Relaxed surfaces of Sm4IrGa12 (Im-3m)

Miller indices refer to the conventional cell with roughly a = 8.7 Å. A slab's termination, or an adsorbate's site, needn't be the most stable one. Unless it was free, the lattice is the bulk crystal's, which may come from another functional.

A (100) slab (36 Ga, 3 Ir and 12 Sm atoms), relaxed in r2SCAN with the first 17 atoms held:
51
Lattice="8.6452 0 0 0 8.6452 0 0 0 26.6375" pbc="T T F"
Ga 2.161 0 12.053
Ga 6.484 0 12.053
Ga 4.323 1.79 12.053
Ga 0 2.161 12.053
Ga 1.79 4.323 12.053
Ir 4.323 4.323 12.053
Ga 6.855 4.323 12.053
Ga 0 6.484 12.053
Ga 4.323 6.855 12.053
Ga 0 0 13.843
Ga 4.323 0 14.214
Sm 2.161 2.161 14.214
Sm 6.484 2.161 14.214
Ga 0 4.323 14.214
Sm 2.161 6.484 14.214
Sm 6.484 6.484 14.214
Ga 4.323 4.323 14.585
Ga 2.324 0 7.488
Ga 6.321 0 7.488
Ga 0 2.324 7.488
Ga 0 6.321 7.488
Ga 4.323 1.602 7.818
Ga 1.602 4.323 7.818
Ga 7.043 4.323 7.818
Ga 4.323 7.043 7.818
Ir 0 0 8.065
Ga 4.323 4.323 9.318
Sm 2.152 2.152 9.837
Sm 6.493 2.152 9.837
Sm 2.152 6.493 9.837
Sm 6.493 6.493 9.837
Ga 4.323 0 10.116
Ga 0 4.323 10.116
Ga 0 0 10.432
Ga 2.522 0 16.342
Ga 6.123 0 16.342
Ga 0 2.522 16.342
Ga 0 6.123 16.342
Ir 0 0 16.378
Ga 4.323 2.175 16.433
Ga 2.175 4.323 16.433
Ga 6.471 4.323 16.433
Ga 4.323 6.471 16.433
Ga 4.323 0 18.347
Ga 0 4.323 18.347
Ga 4.323 4.323 18.352
Sm 2.099 2.099 18.493
Sm 6.546 2.099 18.493
Sm 2.099 6.546 18.493
Sm 6.546 6.546 18.493
Ga 0 0 18.937

A (111) slab (60 Ga, 5 Ir and 20 Sm atoms), relaxed in r2SCAN with the first 34 atoms held:
85
Lattice="12.2262 0 0 6.1131 10.5882 0 0 0 26.9047" pbc="T T F"
Ga 12.226 4.991 11.259
Ga 10.436 8.093 11.259
Ga 14.017 8.093 11.259
Sm 0 0 11.473
Ga 3.057 0 11.473
Sm 6.113 0 11.473
Ga 9.17 0 11.473
Ga 1.528 2.647 11.473
Ga 10.698 2.647 11.473
Sm 3.057 5.294 11.473
Sm 9.17 5.294 11.473
Ga 4.585 7.941 11.473
Ga 7.641 7.941 11.473
Ga 4.322 2.496 11.688
Ga 7.904 2.496 11.688
Ga 6.113 5.597 11.688
Ir 12.226 7.059 12.721
Ga 1.791 1.034 13.755
Ga 10.436 1.034 13.755
Ga 6.113 8.521 13.755
Ga 4.585 0.882 13.969
Ga 7.641 0.882 13.969
Ga 3.057 3.529 13.969
Sm 6.113 3.529 13.969
Ga 9.17 3.529 13.969
Sm 12.226 3.529 13.969
Ga 4.585 6.176 13.969
Ga 7.641 6.176 13.969
Sm 9.17 8.824 13.969
Sm 15.283 8.824 13.969
Ga 10.436 6.025 14.183
Ga 14.017 6.025 14.183
Ga 12.226 9.126 14.183
Ir 0 0 15.217
Ir 0 0 8.65
Ga 12.226 2.38 8.748
Ga 8.174 9.398 8.748
Ga 16.278 9.398 8.748
Ga 6.113 1.415 8.786
Ga 10.655 4.496 8.776
Ga 13.798 4.496 8.776
Ga 4.282 4.587 8.786
Ga 7.944 4.587 8.786
Ga 9.221 6.979 8.776
Ga 15.231 6.979 8.776
Ga 10.793 9.701 8.776
Ga 13.66 9.701 8.776
Sm 3.069 1.772 9.022
Sm 9.157 1.772 9.022
Sm 6.113 7.044 9.022
Sm 12.226 7.059 9.144
Ir 6.113 3.529 10.133
Ga 6.113 1.493 16.276
Ga 4.35 4.547 16.276
Ga 7.876 4.547 16.276
Sm 12.226 7.059 16.317
Sm 3.03 1.749 16.418
Sm 9.197 1.749 16.418
Sm 6.113 7.09 16.418
Ga 10.692 4.423 16.507
Ga 13.76 4.423 16.507
Ga 9.176 7.048 16.507
Ga 15.276 7.048 16.507
Ga 10.71 9.705 16.507
Ga 13.742 9.705 16.507
Ga 12.226 2.145 16.664
Ga 7.971 9.516 16.664
Ga 16.482 9.516 16.664
Ir 6.113 3.529 17.883
Sm 0 0 18.735
Sm 6.113 0.074 18.909
Sm 3.121 5.257 18.909
Sm 9.106 5.257 18.909
Ga 12.226 5.192 18.965
Ga 10.61 7.992 18.965
Ga 13.843 7.992 18.965
Ga 10.841 2.684 19.137
Ga 13.612 2.684 19.137
Ga 7.745 8.046 19.137
Ga 16.707 8.046 19.137
Ga 9.13 10.446 19.137
Ga 15.322 10.446 19.137
Ga 4.197 2.423 19.156
Ga 8.029 2.423 19.156
Ga 6.113 5.741 19.156

A (310) slab (48 Ga, 4 Ir and 16 Sm atoms), relaxed in r2SCAN with the first 24 atoms held:
68
Lattice="8.6452 0 0 -4.3226 13.6693 0 0 0 26.3955" pbc="T T F"
Ga 4.323 1.933 11.499
Sm 2.161 4.101 11.831
Sm 6.484 4.101 11.831
Ga -1.79 10.935 11.831
Ga 1.79 10.935 11.831
Ir 4.323 10.935 11.831
Ga 0 6.269 12.162
Ga 4.323 6.151 12.514
Ga 0 12.986 12.514
Ga 4.323 13.338 12.632
Ga 2.161 1.367 13.198
Ga 6.484 1.367 13.198
Sm -2.161 8.202 13.198
Sm 2.161 8.202 13.198
Ga 0 3.065 13.764
Ga 4.323 3.417 13.881
Ga 0 10.252 13.881
Ga 4.323 10.135 14.233
Ir 0 5.468 14.565
Ga 2.532 5.468 14.565
Ga 6.113 5.468 14.565
Sm -2.161 12.302 14.565
Sm 2.161 12.302 14.565
Ga 4.323 0.801 14.896
Ga -1.423 12.18 7.803
Sm 2.294 5.357 7.903
Ga 3.783 0.864 7.982
Ga 0.054 7.384 8.614
Ga 4.284 7.452 8.613
Ga -0.066 0.976 8.686
Ga 6.648 2.767 8.984
Ga 1.734 2.683 9.067
Sm -2.221 9.627 9.084
Sm 2.268 9.646 9.126
Ga 4.364 11.883 9.211
Ir 4.212 2.799 9.282
Ga -0.112 4.783 9.582
Ga 4.572 5.171 9.748
Ga 0.01 11.525 9.92
Ga -2.082 6.822 10.276
Sm 6.415 0.002 10.43
Ga 2.196 6.858 10.455
Sm 2.145 0.01 10.558
Ga 4.345 8.528 11.063
Ga 0.013 8.918 11.089
Ga -0.025 2.049 11.239
Ga 0.003 0.687 15.149
Ga 4.319 7.493 15.318
Ga 0.014 7.87 15.33
Sm 6.461 2.731 15.814
Ga -2.119 9.553 15.933
Sm 2.172 2.727 15.983
Ga 2.246 9.566 16.141
Ga 4.309 4.879 16.46
Ga 0.215 11.252 16.618
Ga 4.203 11.607 16.826
Ir -0.168 13.622 17.121
Ga -0.086 4.498 17.217
Sm 2.072 6.71 17.283
Sm -2.071 6.801 17.314
Ga 1.727 0.075 17.41
Ga 2.32 13.57 17.37
Ga -0.158 1.734 17.696
Ga 0.06 8.963 17.778
Ga 4.368 9.008 17.795
Ga 4.766 1.883 18.367
Sm -2.025 11.008 18.493
Ga 5.73 4.217 18.57

A (321) slab (60 Ga, 5 Ir and 20 Sm atoms), relaxed in r2SCAN with the first 34 atoms held:
85
Lattice="7.487 0 0 -2.4957 18.6758 0 0 0 27.7886" pbc="T T F"
Sm 6.239 1.334 11.773
Ga 3.743 6.003 11.773
Sm 1.248 10.672 11.773
Ir 4.991 10.672 11.773
Ga -1.248 15.341 11.773
Ga 6.025 4.393 12.054
Ga 1.248 13.673 12.351
Ga -1.248 18.342 12.351
Ga 3.529 8.718 12.45
Ga 1.462 2.439 12.73
Sm 6.239 7.337 12.929
Sm 1.248 16.675 12.929
Ga 3.529 12.235 13.127
Ga 1.462 5.956 13.407
Ga 3.743 1 13.506
Ga 3.743 15.007 13.506
Ga -1.034 10.281 13.804
Ir 0 4.002 14.084
Sm 3.743 4.002 14.084
Ga 1.248 8.671 14.084
Sm -1.248 13.34 14.084
Ga 3.743 18.009 14.084
Ga -1.462 16.399 14.364
Ga 3.743 7.003 14.662
Ga 1.248 11.672 14.662
Ga 6.025 2.048 14.761
Ga 1.462 14.445 15.041
Sm 1.248 0.667 15.239
Sm 3.743 10.005 15.239
Ga 6.025 5.565 15.438
Ga 1.462 17.962 15.718
Ga 6.239 8.337 15.817
Ga 3.743 13.006 15.817
Ga 1.462 3.611 16.114
Ga 4.368 13.509 7.554
Ga 3.303 15.733 8.127
Sm 3.766 1.907 8.421
Sm -1.352 11.311 8.459
Ga 1.315 10.088 8.701
Ga 6.457 0.678 8.79
Ga -0.999 14.271 8.939
Ga 3.879 4.963 8.993
Ga 6.094 3.456 9.444
Ga 1.187 12.781 9.369
Sm 3.716 8.073 9.514
Sm -1.331 17.315 9.474
Ir 2.602 17.453 9.611
Ga 3.479 11.133 9.685
Ga 1.229 1.72 9.933
Ga 1.098 15.466 9.949
Ga 6.055 6.219 9.983
Ga -0.964 9.021 10.339
Sm 1.218 4.659 10.68
Sm 3.769 13.996 10.706
Ga 3.456 0.216 10.815
Ga -1.007 12.637 11.144
Ga 3.759 3.038 11.153
Ga 1.258 7.656 11.173
Ga 4.001 16.959 11.554
Ga 3.77 1.978 16.412
Sm 1.223 6.65 16.362
Ga -1.339 11.32 16.411
Ir 0.008 16.005 16.381
Sm 3.801 16.049 16.374
Ga 0.93 9.685 16.609
Ga 6.252 0.335 17.028
Ga 3.748 4.906 17.219
Ga 3.967 7.636 17.299
Ga -1.408 14.237 17.417
Sm 6.358 3.31 17.5
Sm 1.215 12.569 17.492
Ga -1.412 17.601 17.756
Ga 6.054 6.265 18.032
Ga 1.47 1.795 18.223
Ga 1.52 15.595 18.325
Ir 2.451 9.233 18.443
Ga 3.745 13.812 18.415
Ga 3.84 11.242 18.505
Ga 1.566 4.477 18.746
Sm 6.134 9.228 18.68
Sm 1.329 18.597 18.663
Ga -1.315 12.203 19.005
Ga 3.782 2.87 19.089
Ga 2.204 6.98 19.332
Ga 1.11 10.225 20.116

A (332) slab (72 Ga, 6 Ir and 24 Sm atoms), relaxed in r2SCAN with the first 36 atoms held:
102
Lattice="12.2262 0 0 0 14.3365 0 0 0 26.519" pbc="T T F"
Ga 1.791 7.056 11.416
Ga 10.436 7.056 11.416
Sm 0 4.562 11.64
Ga 3.057 4.562 11.64
Sm 6.113 4.562 11.64
Ga 9.17 4.562 11.64
Ir 6.113 11.73 11.64
Ga 1.791 2.067 11.863
Ga 10.436 2.067 11.863
Ga 4.585 1.955 12.101
Ga 7.641 1.955 12.101
Ga 0 13.349 12.403
Sm 3.057 13.685 12.561
Sm 9.17 13.685 12.561
Ga 6.113 14.02 12.72
Ga 1.528 11.078 13.022
Ga 10.698 11.078 13.022
Ga 4.322 10.966 13.26
Ga 7.904 10.966 13.26
Ir 0 1.303 13.483
Sm 0 8.472 13.483
Ga 3.057 8.472 13.483
Sm 6.113 8.472 13.483
Ga 9.17 8.472 13.483
Ga 4.322 5.977 13.707
Ga 7.904 5.977 13.707
Ga 1.528 5.865 13.944
Ga 10.698 5.865 13.944
Ga 6.113 2.923 14.246
Sm 3.057 3.258 14.405
Sm 9.17 3.258 14.405
Ga 0 3.594 14.563
Ga 4.585 0.652 14.865
Ga 7.641 0.652 14.865
Ga 1.791 0.54 15.103
Ga 10.436 0.54 15.103
Ga 9.071 10.474 7.414
Ga 3.147 10.909 7.813
Sm 12.184 10.909 8.037
Sm 6.157 11.182 8.147
Ga 10.392 8.508 8.229
Ga 7.664 8.51 8.331
Ga 1.885 8.648 8.335
Ga 4.539 8.618 8.26
Ga 9.642 12.862 8.333
Ga 6.054 6.54 8.412
Ga 12.198 5.403 8.736
Ir 6.064 4.22 8.89
Sm 3.015 5.887 8.896
Sm 9.141 5.854 8.903
Ga 4.06 2.998 9.189
Ga 8.071 3.006 9.19
Ga 1.44 3.141 9.152
Ga 10.726 3.192 9.186
Ga 2.987 0.727 9.738
Ga 9.134 0.791 9.745
Ir 0.003 7.713 9.681
Sm 6.062 0.713 9.789
Sm 12.164 0.606 9.908
Ga 4.242 12.578 9.902
Ga 1.551 12.373 10.123
Ga 7.863 12.597 10.114
Ga 10.94 12.217 10.474
Ga 6.128 9.382 10.557
Sm 9.152 9.836 10.744
Sm 3.148 9.845 10.828
Ga 0.079 9.992 10.88
Ga 4.542 7.214 11.183
Ga 7.702 7.212 11.214
Sm 0.003 12.428 15.234
Sm 6.127 12.388 15.179
Ir 6.105 5.163 15.37
Ga 1.844 9.936 15.425
Ga 3.088 12.449 15.363
Ga 9.163 12.447 15.353
Ga 10.362 9.941 15.459
Ga 4.622 9.825 15.767
Ga 7.558 9.798 15.81
Ga 12.201 6.924 16.23
Sm 3.06 7.207 16.258
Sm 9.22 7.255 16.284
Ga 6.145 7.333 16.6
Ga 10.837 4.619 16.82
Ga 7.975 4.487 16.943
Ga 1.394 4.65 16.881
Sm 0.011 1.924 17.008
Ga 4.251 4.448 16.952
Ir 0.02 9.421 16.961
Sm 6.123 1.988 17.114
Ga 3.043 1.822 17.382
Ga 9.21 1.853 17.383
Ga 4.48 13.694 17.617
Ga 7.773 13.732 17.56
Ga 1.665 13.782 17.738
Ga 10.565 13.816 17.771
Sm 2.889 10.988 18.015
Sm 9.293 11.015 17.993
Ga 6.08 11.101 18.045
Ga 12.191 11.64 18.189
Ga 4.772 8.748 18.269
Ga 7.453 8.743 18.335
Ga 1.078 7.971 18.538

A (211) slab (36 Ga, 3 Ir and 12 Sm atoms), relaxed in r2SCAN with the first 22 atoms held:
51
Lattice="7.487 0 0 0 12.2262 0 0 0 25.6202" pbc="T T F"
Ga 3.743 4.585 10.68
Ga 3.743 7.641 10.68
Ga 3.529 1.791 10.831
Ga 3.529 10.436 10.831
Ga 6.025 6.113 11.259
Sm 6.239 3.057 11.562
Sm 6.239 9.17 11.562
Ga 6.453 0 11.865
Ga 1.462 4.322 12.293
Ga 1.462 7.904 12.293
Ga 1.248 1.528 12.445
Ga 1.248 10.698 12.445
Sm 3.743 0 13.327
Ga 3.743 3.057 13.327
Ir 0 6.113 13.327
Sm 3.743 6.113 13.327
Ga 3.743 9.17 13.327
Ga 6.239 1.528 14.209
Ga 6.239 10.698 14.209
Ga 6.025 4.322 14.361
Ga 6.025 7.904 14.361
Ga 1.034 0 14.789
Ga 3.512 0 7.957
Sm 3.716 3.081 8.088
Sm 3.716 9.145 8.088
Ga 3.873 6.113 8.221
Ga 6.419 1.9 8.778
Ga 6.145 4.719 8.841
Ga 6.145 7.507 8.841
Ga 6.419 10.326 8.778
Ga 1.22 3.086 9.682
Ga 1.22 9.14 9.682
Sm 1.166 0 9.786
Ir 5.098 0 9.77
Sm 1.217 6.113 9.871
Sm 1.247 3.094 15.019
Sm 1.247 9.132 15.019
Ga 1.631 6.113 15.636
Ga 3.977 1.73 16.048
Ga 3.842 4.411 16.014
Ga 3.842 7.816 16.014
Ga 3.977 10.496 16.048
Sm 6.349 6.113 16.704
Ir 2.364 0 16.764
Ga 6.062 3.077 16.846
Ga 6.062 9.149 16.846
Sm 6.476 0 16.879
Ga 1.726 1.954 17.955
Ga 1.726 10.272 17.955
Ga 0.698 4.268 18.068
Ga 0.698 7.958 18.068

A (321) slab (60 Ga, 5 Ir and 20 Sm atoms), relaxed in r2SCAN with the first 29 atoms held:
85
Lattice="7.487 0 0 -2.4957 18.6758 0 0 0 27.0127" pbc="T T F"
Ga 3.529 11.063 11.476
Ga 1.248 1.667 11.773
Ga 6.239 6.336 11.773
Ga 1.034 15.388 11.873
Ga -1.034 9.109 12.153
Sm 1.248 4.669 12.351
Sm 3.743 14.007 12.351
Ga 3.529 0.229 12.549
Ga -1.034 12.626 12.83
Ga 3.743 3.001 12.929
Ga 1.248 7.67 12.929
Ga 3.958 16.951 13.226
Sm 6.239 1.334 13.506
Ga 3.743 6.003 13.506
Sm 1.248 10.672 13.506
Ir 4.991 10.672 13.506
Ga -1.248 15.341 13.506
Ga 6.025 4.393 13.787
Ga 1.248 13.673 14.084
Ga -1.248 18.342 14.084
Ga 3.529 8.718 14.183
Ga 1.462 2.439 14.463
Sm 6.239 7.337 14.662
Sm 1.248 16.675 14.662
Ga 3.529 12.235 14.86
Ga 1.462 5.956 15.14
Ga 3.743 1 15.239
Ga 3.743 15.007 15.239
Ga -1.034 10.281 15.537
Ga -1.142 16.859 7.99
Sm 3.622 18.029 7.963
Ga 3.224 7.484 8.176
Ga 6.448 2.298 8.415
Ga 1.228 11.715 8.474
Ga 5.435 14.358 8.46
Ga 1.183 0.785 8.884
Sm 5.927 5.339 8.877
Ga 3.238 10.024 8.868
Sm 1.094 14.754 8.909
Ga 1.15 3.539 9.037
Ga 0.916 17.811 9.123
Ir 2.706 5.382 9.197
Ga 3.458 12.777 9.284
Ga 6.36 8.288 9.573
Ga 3.854 15.777 9.878
Sm 3.78 2.041 10.015
Ga 0.994 6.881 10.02
Sm -1.353 11.395 10.02
Ga 1.163 9.617 10.462
Ga 6.469 0.65 10.599
Ga -1.125 14.334 10.884
Ga 6.349 3.311 11.109
Ga 4.062 4.884 11.091
Sm 3.754 7.999 11.24
Ga 1.237 12.654 11.159
Sm -1.275 17.327 11.22
Ir 2.459 17.366 11.195
Ir 0.029 4.003 15.741
Sm 3.71 4.016 15.758
Sm -1.231 13.33 15.761
Ga 3.695 18.015 15.82
Ga 1.214 8.686 15.905
Ga 3.595 7.009 16.093
Ga -1.5 16.402 16.071
Ga 1.259 11.614 16.432
Ga 6.024 2.15 16.608
Ga 1.57 14.399 16.683
Sm 1.217 0.594 17.015
Sm 3.809 9.926 16.976
Ga 6.147 5.218 17.326
Ga 3.756 12.914 17.585
Ga 1.341 3.585 17.848
Ga -0.997 8.623 17.814
Ir -0.018 15.753 17.881
Ga 1.255 17.829 17.991
Ga 3.814 1.907 18.115
Sm 3.804 15.993 18.086
Sm 1.439 6.674 18.166
Ga -1.094 11.27 18.176
Ga 6.048 0.294 18.432
Ga 4.611 6.837 18.44
Ga 1.193 9.773 18.622
Ga -1.502 14.034 18.805
Ga 3.53 4.295 19.05
Sm 1.21 12.88 19.143

A (211) slab (36 Ga, 3 Ir and 12 Sm atoms), relaxed in r2SCAN:
51
Lattice="7.487 0 0 0 12.2262 0 0 0 26.0482" pbc="T T F"
Sm 3.661 2.978 7.818
Ga 3.774 5.963 7.825
Ga 5.685 10.261 8.449
Ga 6.358 1.905 8.484
Ga 5.574 7.651 8.572
Ga 5.929 4.644 8.69
Ga 1.183 3.077 9.403
Sm 1.106 6.126 9.539
Sm 1.036 12.216 9.47
Ir 5.16 0.052 9.637
Ga 1.393 9.209 9.623
Ga 3.625 7.732 10.331
Ga 3.531 10.527 10.33
Ga 3.672 4.553 10.359
Ga 3.47 1.7 10.462
Ga 5.93 6.128 10.956
Sm 6.258 9.175 11.283
Sm 6.221 3.071 11.356
Ga 6.507 0.028 11.687
Ga 1.285 1.547 12.046
Ga 1.448 4.324 11.96
Ga 1.469 7.902 12.018
Ga 1.291 10.678 12.094
Sm 3.743 0.01 13.024
Ga 3.743 3.054 13.024
Ir 0 6.122 13.024
Sm 3.743 6.091 13.024
Ga 3.743 9.152 13.024
Ga 6.202 1.547 14.002
Ga 6.018 7.902 14.03
Ga 6.196 10.678 13.954
Ga 6.039 4.324 14.088
Ga 0.98 0.028 14.362
Sm 1.266 3.071 14.692
Sm 1.229 9.175 14.765
Ga 1.557 6.128 15.093
Ga 4.017 1.7 15.587
Ga 3.815 4.553 15.689
Ga 3.862 7.732 15.717
Ga 3.956 10.527 15.718
Ir 2.327 0.052 16.411
Ga 6.094 9.209 16.425
Sm 6.381 6.126 16.509
Ga 6.304 3.077 16.645
Sm 6.451 12.216 16.578
Ga 1.558 4.644 17.358
Ga 1.913 7.651 17.476
Ga 1.129 1.905 17.564
Ga 1.801 10.261 17.599
Sm 3.826 2.978 18.23
Ga 3.713 5.963 18.223

A (332) slab (72 Ga, 6 Ir and 24 Sm atoms), relaxed in r2SCAN with the first 38 atoms held:
102
Lattice="12.2262 0 0 0 14.3365 0 0 0 26.8354" pbc="T T F"
Ga 0 13.349 11.416
Sm 3.057 13.685 11.575
Sm 9.17 13.685 11.575
Ga 6.113 14.02 11.733
Ga 1.528 11.078 12.035
Ga 10.698 11.078 12.035
Ga 4.322 10.966 12.273
Ga 7.904 10.966 12.273
Ir 0 1.303 12.496
Sm 0 8.472 12.496
Ga 3.057 8.472 12.496
Sm 6.113 8.472 12.496
Ga 9.17 8.472 12.496
Ga 4.322 5.977 12.72
Ga 7.904 5.977 12.72
Ga 1.528 5.865 12.957
Ga 10.698 5.865 12.957
Ga 6.113 2.923 13.26
Sm 3.057 3.258 13.418
Sm 9.17 3.258 13.418
Ga 0 3.594 13.576
Ga 4.585 0.652 13.878
Ga 7.641 0.652 13.878
Ga 1.791 0.54 14.116
Ga 10.436 0.54 14.116
Ir 6.113 5.213 14.339
Sm 0 12.382 14.339
Ga 3.057 12.382 14.339
Sm 6.113 12.382 14.339
Ga 9.17 12.382 14.339
Ga 1.791 9.887 14.563
Ga 10.436 9.887 14.563
Ga 4.585 9.775 14.8
Ga 7.641 9.775 14.8
Ga 0 6.833 15.103
Sm 3.057 7.168 15.261
Sm 9.17 7.168 15.261
Ga 6.113 7.504 15.419
Ga 0 5.296 7.675
Sm 2.838 5.908 8.037
Sm 9.388 5.908 8.037
Ga 1.59 3.115 8.211
Ga 10.636 3.115 8.211
Ga 4.328 3.188 8.542
Ga 7.898 3.188 8.542
Ga 3.03 0.799 8.621
Ga 9.196 0.799 8.621
Sm 6.113 0.658 8.838
Sm 0 0.67 9.04
Ir 0 7.43 8.962
Ga 4.227 12.561 9.029
Ga 7.999 12.561 9.029
Ga 1.385 12.268 9.208
Ga 10.841 12.268 9.208
Ga 0 9.876 9.282
Ga 6.113 9.432 9.627
Sm 3.073 9.773 9.744
Sm 9.153 9.773 9.744
Ga 4.682 7.164 10.049
Ga 7.544 7.164 10.049
Ga 1.844 7.078 10.515
Ga 10.382 7.078 10.515
Ir 6.113 11.758 10.524
Sm 0 4.563 10.696
Ga 3.068 4.595 10.674
Sm 6.113 4.58 10.715
Ga 9.158 4.595 10.674
Ga 1.858 2.113 10.891
Ga 10.369 2.113 10.891
Ga 4.593 1.932 11.116
Ga 7.633 1.932 11.116
Ga 1.521 4.607 15.693
Ga 10.705 4.607 15.693
Ga 4.227 4.432 15.924
Ga 7.999 4.432 15.924
Sm 0 1.945 15.972
Sm 6.113 1.98 16.253
Ir 0 9.122 16.298
Ga 2.984 1.94 16.488
Ga 9.242 1.94 16.488
Ga 1.524 13.691 16.696
Ga 10.702 13.691 16.696
Ga 4.108 13.973 16.754
Ga 8.118 13.973 16.754
Sm 3.08 11.056 17.084
Sm 9.146 11.056 17.084
Ga 0 11.453 17.252
Ga 6.113 10.474 17.438
Ir 6.113 12.848 17.356
Ga 4.635 8.368 17.722
Ga 7.591 8.368 17.722
Ga 1.889 8.343 17.801
Ga 10.337 8.343 17.801
Sm 6.113 5.712 17.869
Sm 0 5.989 17.951
Ga 1.511 3.423 18.175
Ga 10.716 3.423 18.175
Ga 3.092 5.941 18.24
Ga 9.134 5.941 18.24
Ga 4.134 3.513 18.516
Ga 8.092 3.513 18.516
Ga 6.113 13.431 19.586

A (110) slab (24 Ga, 2 Ir and 8 Sm atoms), relaxed in r2SCAN with the first 13 atoms held:
34
Lattice="7.487 0 0 -2.4957 7.0588 0 0 0 27.4239" pbc="T T F"
Sm 3.743 0 12.052
Ga 1.034 1.462 12.052
Sm -1.248 3.529 12.052
Ir 2.496 3.529 12.052
Ga 3.958 5.597 12.052
Ga 6.239 0.882 13.581
Ga -1.248 6.176 13.581
Ga 3.958 2.496 13.843
Ga 1.034 4.563 13.843
Ga 3.743 0 15.109
Sm 1.248 1.765 15.109
Ga -1.248 3.529 15.109
Sm 3.743 5.294 15.109
Ga 6.099 0.982 8.023
Ga -1.107 6.077 8.023
Ga 3.743 0 8.778
Ga -1.248 3.529 8.778
Sm 1.258 1.779 9.142
Sm 3.733 5.279 9.142
Ga 4.081 2.408 10.164
Ga 0.91 4.65 10.164
Ga 6.29 0.847 10.696
Ga -1.298 6.212 10.696
Ga 5.957 1.082 16.336
Ga -0.966 5.977 16.336
Ga 3.711 2.67 16.626
Ga 1.28 4.389 16.626
Ir 0 0 17.834
Sm 3.743 0 18.158
Sm -1.248 3.529 18.158
Ga 1.351 1.911 18.436
Ga 3.64 5.148 18.436
Ga 3.624 2.732 19.345
Ga 1.367 4.327 19.345

A (332) slab (72 Ga, 6 Ir and 24 Sm atoms), relaxed in r2SCAN with the first 38 atoms held:
102
Lattice="12.2262 0 0 0 14.3365 0 0 0 26.519" pbc="T T F"
Ga 0 6.833 11.258
Sm 3.057 7.168 11.416
Sm 9.17 7.168 11.416
Ga 6.113 7.504 11.575
Ga 1.528 4.562 11.877
Ga 10.698 4.562 11.877
Ga 4.322 4.45 12.114
Ga 7.904 4.45 12.114
Sm 0 1.955 12.338
Ga 3.057 1.955 12.338
Sm 6.113 1.955 12.338
Ga 9.17 1.955 12.338
Ir 0 9.123 12.338
Ga 4.322 13.797 12.561
Ga 7.904 13.797 12.561
Ga 1.528 13.685 12.799
Ga 10.698 13.685 12.799
Ga 6.113 10.743 13.101
Sm 3.057 11.078 13.26
Sm 9.17 11.078 13.26
Ga 0 11.414 13.418
Ga 4.585 8.472 13.72
Ga 7.641 8.472 13.72
Ga 1.791 8.36 13.958
Ga 10.436 8.36 13.958
Sm 0 5.865 14.181
Ga 3.057 5.865 14.181
Sm 6.113 5.865 14.181
Ga 9.17 5.865 14.181
Ir 6.113 13.033 14.181
Ga 1.791 3.37 14.405
Ga 10.436 3.37 14.405
Ga 4.585 3.258 14.642
Ga 7.641 3.258 14.642
Ga 0 0.316 14.944
Sm 3.057 0.652 15.103
Sm 9.17 0.652 15.103
Ga 6.113 0.987 15.261
Sm 0.556 13.868 7.499
Ga 1.854 11.013 8.225
Ga 10.399 11.182 8.245
Ga 3.553 13.316 8.158
Ga 9.255 8.513 8.418
Ga 3.04 8.565 8.448
Ga 4.586 10.879 8.405
Ga 7.776 10.851 8.511
Sm 6.139 8.374 8.715
Sm 0.017 8.646 8.83
Ga 0.006 3.812 8.922
Ga 4.243 6.033 8.869
Ga 8.017 6.029 8.876
Ga 1.476 5.948 9.002
Ga 10.759 5.957 8.987
Ir 0.038 1.421 9.184
Ga 6.134 2.949 9.39
Sm 3.028 3.293 9.58
Sm 9.219 3.289 9.565
Ga 4.747 0.698 9.796
Ga 10.249 0.362 9.886
Ga 7.678 0.69 10.018
Ga 1.995 0.455 10.193
Ga 9.087 12.424 10.325
Ir 6.123 5.241 10.402
Ga 3.048 12.327 10.587
Sm 12.199 12.34 10.567
Sm 6.079 12.418 10.618
Ga 10.327 9.913 10.721
Ga 1.879 9.907 10.761
Ga 4.611 9.731 10.983
Ga 7.61 9.73 11.01
Ga 1.497 12.427 15.509
Ga 10.724 12.426 15.536
Ga 4.214 12.243 15.798
Ga 7.992 12.249 15.758
Sm 12.192 9.738 15.901
Ga 9.162 9.83 15.932
Sm 6.086 9.816 15.952
Ir 0.01 2.579 16.117
Ga 2.974 9.732 16.194
Ga 8.108 7.365 16.326
Ga 1.565 7.13 16.501
Ga 4.136 7.458 16.633
Ga 10.861 7.122 16.723
Sm 9.141 4.527 16.939
Sm 3.106 4.531 16.954
Ga 0.021 4.871 17.13
Ir 6.151 6.399 17.335
Ga 4.646 1.863 17.532
Ga 7.589 1.872 17.517
Ga 1.904 1.791 17.643
Ga 10.357 1.787 17.65
Ga 6.119 4.008 17.597
Sm 6.13 13.51 17.689
Sm 0.026 13.782 17.804
Ga 1.662 11.305 18.008
Ga 10.699 11.278 18.114
Ga 3.142 13.644 18.101
Ga 9.153 13.591 18.071
Ga 4.286 10.975 18.274
Ga 7.967 11.143 18.294
Ga 9.666 8.84 18.361
Sm 6.669 8.288 19.02
